Relaxed structures: P-3m1 HfS2(0001) on R-3 La4Ti3O12(0001)

7 cells of HfS2(0001) on 3 of La4Ti3O12(0001), with [5-4-10] along [10-10]; the film is strained by +0.1% and +0.1% in the plane and +0.2% along its normal. The learned potential PET-MAD placed the film on the substrate, for up to three pairs of terminations. DFT then relaxed up to 6 Å on each side of the interface, with the rest of the substrate held and the rest of the film rigid, and the same atoms of each slab alone.

The interface (28 Hf, 36 La, 108 O, 56 S and 27 Ti atoms), relaxed in r2SCAN+rVV10:
255
Lattice="0 9.6121 0 -8.3244 -4.8061 0 0 0 60.48" pbc="T T F"
O -7.151 -3.61 6.589
O -5.1 -1.613 6.588
La -2.775 -1.595 6.558
O -7.169 0.423 6.588
O -1.62 0.423 6.588
O -4.377 1.196 6.589
O -7.875 3.193 6.588
La -5.55 3.211 6.558
O -2.325 3.193 6.588
La 0 3.211 6.558
O -4.394 5.229 6.588
O -1.602 6.003 6.589
Ti -5.551 -3.203 7.368
Ti -2.776 1.603 7.368
Ti -0.001 6.41 7.368
La -5.551 0.001 8.496
La -0.001 0.001 8.496
La -2.776 4.807 8.496
O -6.79 -2.079 8.701
O -3.133 -0.038 8.699
O -6.735 2.112 8.708
O -1.185 2.112 8.708
O -4.015 2.727 8.701
O -5.908 4.768 8.699
O -0.358 4.768 8.699
O -3.96 6.918 8.708
O -1.24 7.533 8.701
Ti -2.774 -1.602 9.839
Ti -5.549 3.204 9.839
Ti 0 3.204 9.839
O -7.986 -3.192 10.893
O -4.315 -1.093 10.896
O -7.105 -0.512 10.885
O -1.555 -0.512 10.885
O -5.211 1.615 10.893
O -7.09 3.713 10.896
O -1.54 3.713 10.896
O -4.33 4.294 10.885
O -2.436 6.421 10.893
La -5.55 -3.204 10.992
La -2.775 1.602 10.992
La 0 6.408 10.992
Ti -5.55 0 12.176
Ti 0 0 12.176
Ti -2.775 4.806 12.176
O -5.916 -1.638 12.991
O -3.948 0.502 12.991
O -6.785 1.136 12.991
O -1.236 1.136 12.991
O -3.141 3.168 12.991
O -6.723 5.308 12.991
O -1.173 5.308 12.991
O -4.01 5.942 12.991
O -0.366 7.974 12.991
La -2.775 -1.602 13.293
La -5.55 3.204 13.293
La 0 3.204 13.293
La -5.55 -3.204 14.992
La -2.775 1.602 14.992
La 0 6.408 14.992
O -7.958 -3.168 15.294
O -4.314 -1.136 15.294
O -7.151 -0.502 15.294
O -1.602 -0.502 15.294
O -5.183 1.638 15.294
O -7.089 3.67 15.294
O -1.539 3.67 15.294
O -4.377 4.304 15.294
O -2.409 6.444 15.294
Ti -5.55 0 16.109
Ti 0 0 16.109
Ti -2.775 4.806 16.109
La -2.775 -1.602 17.293
La -5.55 3.204 17.293
La 0 3.204 17.293
O -5.87 -1.604 17.41
O -4 0.525 17.41
O -6.778 1.079 17.41
O -1.229 1.079 17.41
O -3.095 3.202 17.41
O -6.775 5.331 17.41
O -1.226 5.331 17.41
O -4.004 5.885 17.41
O -0.32 8.008 17.41
Ti -5.55 -3.204 18.489
Ti -2.775 1.602 18.489
Ti 0 6.408 18.489
O -7.096 -2.681 19.569
O -4.324 -2.127 19.569
O -8.004 0.002 19.569
O -2.454 0.002 19.569
O -4.321 2.125 19.569
O -7.099 2.679 19.569
O -1.549 2.679 19.569
O -5.229 4.808 19.569
O -1.546 6.931 19.569
La -5.55 0 19.686
La 0 0 19.686
La -2.775 4.806 19.686
Ti -2.775 -1.602 20.869
Ti -5.55 3.204 20.869
Ti 0 3.204 20.869
O -6.723 -1.1 21.685
O -4.01 -0.466 21.685
O -5.916 1.566 21.685
O -0.366 1.566 21.685
O -3.948 3.706 21.685
O -6.785 4.34 21.685
O -1.236 4.34 21.685
O -3.141 6.372 21.685
O -1.173 8.512 21.685
La -5.55 -3.204 21.987
La -2.775 1.602 21.987
La 0 6.408 21.987
La -5.55 0 23.686
La 0 0 23.686
La -2.775 4.806 23.686
O -7.089 -2.738 23.988
O -4.377 -2.104 23.988
O -7.958 0.036 23.988
O -2.409 0.036 23.988
O -4.314 2.068 23.988
O -7.151 2.702 23.988
O -1.602 2.702 23.988
O -5.183 4.842 23.988
O -1.539 6.874 23.988
Ti -2.775 -1.602 24.803
Ti -5.55 3.204 24.803
Ti 0 3.204 24.803
La -5.551 -3.204 25.992
La -8.323 1.602 25.994
La -2.775 1.602 25.994
O -6.768 -1.081 26.097
O -4.004 -0.516 26.098
O -5.876 1.595 26.097
O -0.325 1.597 26.098
O -3.995 3.726 26.097
O -6.779 4.294 26.095
O -1.232 4.292 26.094
O -3.105 6.401 26.094
O -1.217 8.53 26.097
Ti -5.55 0 27.149
Ti 0.001 0 27.147
Ti -2.774 4.808 27.144
O -7.133 -3.721 28.282
O -5.208 -1.575 28.28
O -7.088 0.49 28.276
O -1.535 0.49 28.27
O -4.357 1.083 28.274
O -7.974 3.23 28.274
O -2.433 3.233 28.271
O -4.309 5.297 28.281
O -1.581 5.896 28.269
La -2.774 -1.599 28.462
La -5.547 3.202 28.466
La -0.002 3.205 28.465
Ti -5.551 -3.201 29.613
Ti -8.322 1.601 29.606
Ti -2.775 1.603 29.605
La -8.321 -4.797 30.445
O -6.704 -2.025 30.412
O -3.202 0.009 30.392
O -6.725 1.993 30.41
O -1.177 2.025 30.386
O -3.938 2.77 30.395
O -5.99 4.823 30.413
La -2.787 4.807 30.432
O -0.462 4.827 30.401
O -3.955 6.825 30.41
O -1.141 7.597 30.397
La -5.539 -0.008 30.452
S -5.462 -3.06 33.447
S -7.832 -0.33 33.416
S -4.281 0.368 33.444
S -0.701 1.057 33.443
S -6.647 3.128 33.413
S -1.912 7.235 33.416
S -3.085 3.805 33.452
Hf -8.24 1.744 34.826
Hf -5.873 -1.014 34.886
Hf -2.282 -0.335 34.87
Hf -4.696 2.426 34.873
Hf -1.088 3.131 34.877
Hf -7.03 5.167 34.878
Hf -3.484 5.885 34.884
S -7.452 -2.384 36.32
S -3.876 -1.679 36.322
S -6.269 1.064 36.303
S -2.689 1.742 36.283
S -5.058 4.485 36.317
S -1.486 5.18 36.3
S -0.31 8.596 36.299
S -5.462 -3.062 39.313
S -7.841 -0.316 39.313
S -4.273 0.371 39.313
S -0.706 1.057 39.313
S -6.651 3.117 39.313
S -3.084 3.804 39.313
S -1.895 7.237 39.313
Hf -5.859 -1.002 40.748
Hf -2.291 -0.316 40.748
Hf -8.237 1.744 40.748
Hf -4.67 2.431 40.748
Hf -1.102 3.117 40.748
Hf -7.048 5.177 40.748
Hf -3.48 5.864 40.748
S -7.444 -2.375 42.183
S -3.876 -1.689 42.183
S -6.255 1.058 42.183
S -2.687 1.744 42.183
S -5.066 4.491 42.183
S -1.498 5.177 42.183
S -0.309 8.61 42.183
S -5.462 -3.062 45.21
S -7.841 -0.316 45.21
S -4.273 0.371 45.21
S -0.706 1.057 45.21
S -6.651 3.117 45.21
S -3.084 3.804 45.21
S -1.895 7.237 45.21
Hf -5.859 -1.002 46.645
Hf -2.291 -0.316 46.645
Hf -8.237 1.744 46.645
Hf -4.67 2.431 46.645
Hf -1.102 3.117 46.645
Hf -7.048 5.177 46.645
Hf -3.48 5.864 46.645
S -7.444 -2.375 48.08
S -3.876 -1.689 48.08
S -6.255 1.058 48.08
S -2.687 1.744 48.08
S -5.066 4.491 48.08
S -1.498 5.177 48.08
S -0.309 8.61 48.08
S -5.456 -3.06 51.09
S -7.835 -0.314 51.09
S -4.267 0.373 51.09
S -0.699 1.059 51.09
S -6.645 3.119 51.09
S -3.078 3.806 51.09
S -1.889 7.239 51.09
Hf -5.846 -1.001 52.524
Hf -2.279 -0.315 52.524
Hf -8.225 1.745 52.524
Hf -4.657 2.432 52.524
Hf -1.089 3.118 52.524
Hf -7.035 5.178 52.524
Hf -3.468 5.865 52.524
S -7.438 -2.375 53.958
S -3.871 -1.688 53.958
S -6.249 1.058 53.958
S -2.682 1.744 53.958
S -5.06 4.491 53.958
S -1.492 5.177 53.958
S -0.303 8.61 53.958

The strained slab of P-3m1 HfS2(0001) alone (28 Hf and 56 S atoms), relaxed in r2SCAN+rVV10:
84
Lattice="0 9.6121 0 -8.3244 -4.8061 0 0 0 33.6" pbc="T T F"
S -5.457 -3.051 6.544
S -7.835 -0.305 6.544
S -4.268 0.381 6.544
S -0.7 1.068 6.544
S -6.646 3.128 6.544
S -3.078 3.814 6.544
S -1.889 7.247 6.544
Hf -5.853 -0.992 7.979
Hf -2.285 -0.306 7.979
Hf -8.231 1.754 7.979
Hf -4.664 2.44 7.979
Hf -1.096 3.127 7.979
Hf -7.042 5.187 7.979
Hf -3.474 5.873 7.979
S -7.439 -2.363 9.41
S -3.871 -1.676 9.41
S -6.249 1.07 9.41
S -2.682 1.757 9.41
S -5.06 4.503 9.41
S -1.493 5.19 9.41
S -0.303 8.623 9.41
S -5.456 -3.045 12.412
S -7.835 -0.299 12.412
S -4.267 0.388 12.412
S -0.699 1.074 12.412
S -6.645 3.134 12.412
S -3.078 3.821 12.412
S -1.889 7.254 12.412
Hf -5.853 -0.985 13.847
Hf -2.285 -0.298 13.847
Hf -8.231 1.761 13.847
Hf -4.663 2.448 13.847
Hf -1.096 3.134 13.847
Hf -7.042 5.194 13.847
Hf -3.474 5.881 13.847
S -7.438 -2.358 15.281
S -3.87 -1.672 15.281
S -6.249 1.075 15.281
S -2.681 1.761 15.281
S -5.059 4.508 15.281
S -1.492 5.194 15.281
S -0.303 8.627 15.281
S -5.456 -3.045 18.308
S -7.835 -0.299 18.308
S -4.267 0.388 18.308
S -0.699 1.074 18.308
S -6.645 3.134 18.308
S -3.078 3.821 18.308
S -1.889 7.254 18.308
Hf -5.853 -0.985 19.743
Hf -2.285 -0.298 19.743
Hf -8.231 1.761 19.743
Hf -4.663 2.448 19.743
Hf -1.096 3.134 19.743
Hf -7.042 5.194 19.743
Hf -3.474 5.881 19.743
S -7.438 -2.358 21.178
S -3.87 -1.672 21.178
S -6.249 1.075 21.178
S -2.681 1.761 21.178
S -5.059 4.508 21.178
S -1.492 5.194 21.178
S -0.303 8.627 21.178
S -5.45 -3.043 24.189
S -7.828 -0.297 24.189
S -4.261 0.39 24.189
S -0.693 1.076 24.189
S -6.639 3.136 24.189
S -3.072 3.823 24.189
S -1.882 7.256 24.189
Hf -5.84 -0.984 25.622
Hf -2.272 -0.298 25.622
Hf -8.218 1.762 25.622
Hf -4.651 2.449 25.622
Hf -1.083 3.135 25.622
Hf -7.029 5.195 25.622
Hf -3.462 5.882 25.622
S -7.432 -2.358 27.056
S -3.865 -1.671 27.056
S -6.243 1.075 27.056
S -2.675 1.762 27.056
S -5.054 4.508 27.056
S -1.486 5.194 27.056
S -0.297 8.627 27.056
